Relaxed point defects in SiSe2TeMg2Li2Sr2 (P-3m1)

Each is one defect in a periodic cell, named by the atoms that it adds and removes. Nearby atoms may have rearranged, and its site needn't be the most stable one. Unless it was free, the lattice is the bulk crystal's, which may come from another functional.

One Te vacancy (Li14Mg14Se14Si7Sr14Te6), relaxed in r2SCAN:
69
Lattice="8.9481 7.7493 0 -6.7111 -19.3732 0 -8.9481 -7.7493 -14.778" pbc="T T T"
Si -8.948 -15.497 -14.775
Si -4.472 -7.75 -14.775
Si -2.238 -3.876 -14.775
Mg -8.951 -20.667 -13.919
Mg -11.186 -16.791 -13.906
Mg -6.711 -16.787 -13.919
Mg -8.947 -12.915 -13.906
Mg -4.474 -12.915 -13.916
Mg -6.708 -9.042 -13.919
Mg -4.475 -5.165 -13.906
Li -11.175 -19.366 -12.111
Li -8.951 -15.507 -12.107
Li -4.473 -15.51 -12.111
Li -6.722 -11.619 -12.111
Li -4.48 -7.743 -12.107
Li -2.228 -3.873 -12.107
Li 0 0 -12.121
Se -8.948 -20.667 -11.198
Se -6.713 -16.789 -11.198
Se -8.953 -12.886 -11.181
Se -4.474 -12.915 -11.199
Se -2.209 -9.051 -11.181
Se -6.709 -9.04 -11.198
Se -4.497 -5.185 -11.181
Sr -11.192 -21.971 -9.423
Sr -8.884 -18.12 -9.377
Sr -6.72 -14.194 -9.423
Sr -4.458 -10.331 -9.423
Sr -2.237 -6.458 -9.416
Sr 0.001 -2.508 -9.377
Sr 2.171 1.255 -9.377
Te -4.49 -15.513 -7.391
Te -6.716 -11.603 -7.391
Te -2.216 -11.63 -7.391
Te 0.005 -7.77 -7.387
Te -4.495 -7.743 -7.387
Te -2.221 -3.86 -7.387
Sr -8.882 -20.628 -5.401
Sr -6.712 -16.865 -5.401
Sr -4.474 -12.915 -5.362
Sr -2.253 -9.042 -5.355
Sr 0.009 -5.179 -5.355
Sr 2.173 -1.253 -5.401
Sr 4.481 2.598 -5.355
Se -2.214 -14.188 -3.597
Se -4.502 -10.322 -3.597
Se -0.002 -10.333 -3.58
Se -2.237 -6.458 -3.579
Se 2.242 -6.487 -3.597
Se 0.001 -2.584 -3.58
Se 2.237 1.293 -3.58
Li -4.483 -15.5 -2.671
Li -2.231 -11.63 -2.671
Li 0.011 -7.754 -2.667
Li -2.238 -3.863 -2.667
Li 2.24 -3.866 -2.671
Li 0 0 -2.657
Li 4.464 -0.007 -2.667
Mg -2.236 -14.208 -0.872
Mg -0.003 -10.331 -0.859
Mg -2.237 -6.458 -0.862
Mg 2.236 -6.458 -0.872
Mg 0 -2.586 -0.859
Mg 4.475 -2.582 -0.872
Mg 2.24 1.294 -0.859
Si -4.473 -15.498 -0.003
Si -2.239 -11.623 -0.003
Si 2.237 -3.876 -0.003
Si 0 0 0
